Relaxed structures: R3m MoS2(0001) on P4/nmm LaOF(101)

7 cells of MoS2(0001) on 2 of LaOF(101), with [5-4-10] along [010]; the film is strained by −2.8% and −3.5% in the plane and +1.9% along its normal. The learned potential PET-MAD placed the film on the substrate, for up to three pairs of terminations. DFT then relaxed up to 6 Å on each side of the interface, with the rest of the substrate held and the rest of the film rigid, and the same atoms of each slab alone.

The interface (24 F, 24 La, 28 Mo, 24 O and 56 S atoms), relaxed in r2SCAN+rVV10:
156
Lattice="-8.1174 0 0 -4.0587 -7.0767 0 0 0 56" pbc="T T F"
O -10.146 -5.754 6.619
O -6.087 -5.754 6.619
F -8.113 -2.167 6.635
F -4.054 -2.167 6.635
La -8.114 -6.723 7.301
La -4.055 -6.723 7.301
La -10.148 -3.556 7.508
La -6.089 -3.556 7.508
O -8.116 -4.578 8.259
O -4.058 -4.578 8.259
F -6.087 -1.022 8.29
F -2.028 -1.022 8.29
F -8.115 -6.931 9.862
F -4.056 -6.931 9.862
O -6.088 -3.411 9.877
O -2.029 -3.411 9.877
La -8.117 -4.425 10.612
La -4.059 -4.425 10.612
La -6.092 -1.215 10.831
La -2.033 -1.215 10.831
F -10.147 -5.773 11.559
F -6.088 -5.773 11.559
O -8.117 -2.234 11.559
O -4.059 -2.234 11.559
F -8.117 -4.609 13.221
F -4.059 -4.609 13.221
O -6.088 -1.071 13.221
O -2.029 -1.071 13.221
La -8.117 -2.098 13.941
La -4.059 -2.098 13.941
La -10.147 -5.956 14.164
La -6.088 -5.956 14.164
O -8.117 -6.983 14.884
O -4.059 -6.983 14.884
F -6.088 -3.445 14.884
F -2.029 -3.445 14.884
O -10.147 -5.819 16.546
O -6.088 -5.819 16.546
F -8.117 -2.281 16.546
F -4.059 -2.281 16.546
La -8.117 -6.847 17.266
La -4.059 -6.847 17.266
La -10.147 -3.628 17.489
La -6.088 -3.628 17.489
O -8.117 -4.656 18.209
O -4.059 -4.656 18.209
F -6.088 -1.117 18.209
F -2.029 -1.117 18.209
F -8.117 -7.03 19.871
F -4.059 -7.03 19.871
O -6.088 -3.492 19.871
O -2.029 -3.492 19.871
La -8.118 -4.52 20.6
La -4.06 -4.52 20.6
La -6.09 -1.299 20.806
La -2.03 -1.298 20.81
O -8.119 -2.319 21.546
F -10.153 -5.872 21.563
F -6.086 -5.877 21.56
O -4.06 -2.322 21.551
F -8.108 -4.726 23.127
F -4.077 -4.718 23.143
O -6.088 -1.152 23.169
O -2.038 -1.149 23.177
La -8.118 -2.185 23.908
La -4.066 -2.18 23.905
La -10.152 -6.078 24.104
La -6.094 -6.078 24.114
F -10.137 -3.607 24.658
F -6.115 -3.568 24.714
O -4.063 -7.053 24.786
O -8.122 -7.038 24.779
S -11.005 -6.199 27.529
S -8.12 -5.194 27.522
S -5.21 -4.191 27.536
S -7.542 -2.168 27.519
S -4.637 -1.169 27.53
S -1.749 -0.139 27.52
S -2.328 -3.171 27.55
Mo -7.546 -6.883 29.111
Mo -4.638 -5.875 29.113
Mo -9.856 -4.857 29.127
Mo -6.96 -3.851 29.115
Mo -4.064 -2.841 29.136
Mo -1.165 -1.823 29.115
Mo -6.38 -0.818 29.109
S -11.016 -6.213 30.702
S -8.114 -5.199 30.705
S -5.223 -4.197 30.709
S -2.314 -3.171 30.715
S -7.538 -2.164 30.697
S -4.645 -1.148 30.707
S -1.744 -0.141 30.699
S -9.284 -6.567 33.837
S -6.385 -5.556 33.837
S -3.486 -4.546 33.837
S -8.704 -3.535 33.837
S -5.805 -2.524 33.837
S -2.906 -1.513 33.837
S -8.124 -0.502 33.837
Mo -11.025 -6.229 35.422
Mo -8.126 -5.218 35.422
Mo -5.227 -4.207 35.422
Mo -2.328 -3.196 35.422
Mo -7.546 -2.185 35.422
Mo -4.647 -1.175 35.422
Mo -1.748 -0.164 35.422
S -9.282 -6.566 37.007
S -6.383 -5.555 37.007
S -3.484 -4.544 37.007
S -8.703 -3.533 37.007
S -5.803 -2.522 37.007
S -2.905 -1.511 37.007
S -8.123 -0.5 37.007
S -7.544 -6.904 40.158
S -4.645 -5.894 40.158
S -9.864 -4.883 40.158
S -6.965 -3.872 40.158
S -4.066 -2.861 40.158
S -1.166 -1.85 40.158
S -6.385 -0.839 40.158
Mo -9.285 -6.566 41.743
Mo -6.386 -5.555 41.743
Mo -3.487 -4.544 41.743
Mo -8.706 -3.533 41.743
Mo -5.806 -2.522 41.743
Mo -2.907 -1.511 41.743
Mo -8.126 -0.5 41.743
S -7.543 -6.903 43.328
S -4.644 -5.892 43.328
S -9.862 -4.881 43.328
S -6.963 -3.87 43.328
S -4.064 -2.859 43.328
S -1.165 -1.848 43.328
S -6.383 -0.837 43.328
S -11.02 -6.232 46.362
S -8.121 -5.221 46.362
S -5.222 -4.21 46.362
S -2.322 -3.199 46.362
S -7.541 -2.188 46.362
S -4.642 -1.177 46.362
S -1.743 -0.167 46.362
Mo -7.543 -6.907 47.946
Mo -4.644 -5.896 47.946
Mo -9.862 -4.885 47.946
Mo -6.963 -3.874 47.946
Mo -4.064 -2.863 47.946
Mo -1.165 -1.852 47.946
Mo -6.384 -0.841 47.946
S -11.019 -6.232 49.533
S -8.12 -5.221 49.533
S -5.221 -4.21 49.533
S -2.322 -3.199 49.533
S -7.54 -2.188 49.533
S -4.641 -1.177 49.533
S -1.742 -0.166 49.533

The strained slab of R3m MoS2(0001) alone (28 Mo and 56 S atoms), relaxed in r2SCAN+rVV10:
84
Lattice="-8.1174 0 0 -4.0587 -7.0767 0 0 0 35.84" pbc="T T F"
S -11.046 -6.229 6.968
S -8.147 -5.218 6.968
S -5.248 -4.207 6.968
S -2.349 -3.197 6.968
S -7.567 -2.185 6.969
S -4.668 -1.176 6.968
S -1.769 -0.164 6.968
Mo -7.57 -6.904 8.553
Mo -4.671 -5.894 8.553
Mo -9.889 -4.883 8.554
Mo -6.99 -3.872 8.554
Mo -4.091 -2.861 8.554
Mo -1.192 -1.85 8.554
Mo -6.41 -0.839 8.553
S -11.047 -6.23 10.138
S -8.148 -5.219 10.138
S -5.249 -4.208 10.138
S -2.349 -3.198 10.138
S -7.568 -2.186 10.138
S -4.669 -1.175 10.138
S -1.77 -0.164 10.138
S -9.297 -6.573 13.177
S -6.398 -5.562 13.177
S -3.499 -4.551 13.177
S -8.717 -3.54 13.177
S -5.818 -2.529 13.177
S -2.919 -1.518 13.177
S -8.137 -0.507 13.177
Mo -11.038 -6.235 14.761
Mo -8.139 -5.224 14.761
Mo -5.24 -4.213 14.761
Mo -2.341 -3.202 14.761
Mo -7.559 -2.191 14.761
Mo -4.66 -1.18 14.761
Mo -1.761 -0.169 14.761
S -9.296 -6.572 16.346
S -6.397 -5.561 16.346
S -3.498 -4.55 16.346
S -8.716 -3.539 16.346
S -5.817 -2.528 16.346
S -2.918 -1.517 16.346
S -8.136 -0.506 16.346
S -7.558 -6.91 19.498
S -4.659 -5.899 19.498
S -9.877 -4.888 19.498
S -6.978 -3.877 19.498
S -4.079 -2.866 19.498
S -1.18 -1.855 19.498
S -6.398 -0.844 19.498
Mo -9.299 -6.572 21.082
Mo -6.399 -5.561 21.082
Mo -3.5 -4.55 21.082
Mo -8.719 -3.539 21.082
Mo -5.82 -2.528 21.082
Mo -2.921 -1.517 21.082
Mo -8.139 -0.506 21.082
S -7.556 -6.909 22.667
S -4.657 -5.898 22.667
S -9.875 -4.887 22.667
S -6.976 -3.876 22.667
S -4.077 -2.865 22.667
S -1.178 -1.854 22.667
S -6.397 -0.843 22.667
S -11.033 -6.238 25.701
S -8.134 -5.227 25.701
S -5.235 -4.216 25.701
S -2.336 -3.205 25.701
S -7.554 -2.194 25.701
S -4.655 -1.183 25.701
S -1.756 -0.172 25.701
Mo -7.556 -6.913 27.285
Mo -4.657 -5.902 27.285
Mo -9.876 -4.891 27.285
Mo -6.977 -3.88 27.285
Mo -4.078 -2.869 27.285
Mo -1.179 -1.858 27.285
Mo -6.397 -0.847 27.285
S -11.032 -6.238 28.872
S -8.133 -5.227 28.872
S -5.234 -4.216 28.872
S -2.335 -3.205 28.872
S -7.553 -2.194 28.872
S -4.654 -1.183 28.872
S -1.755 -0.172 28.872
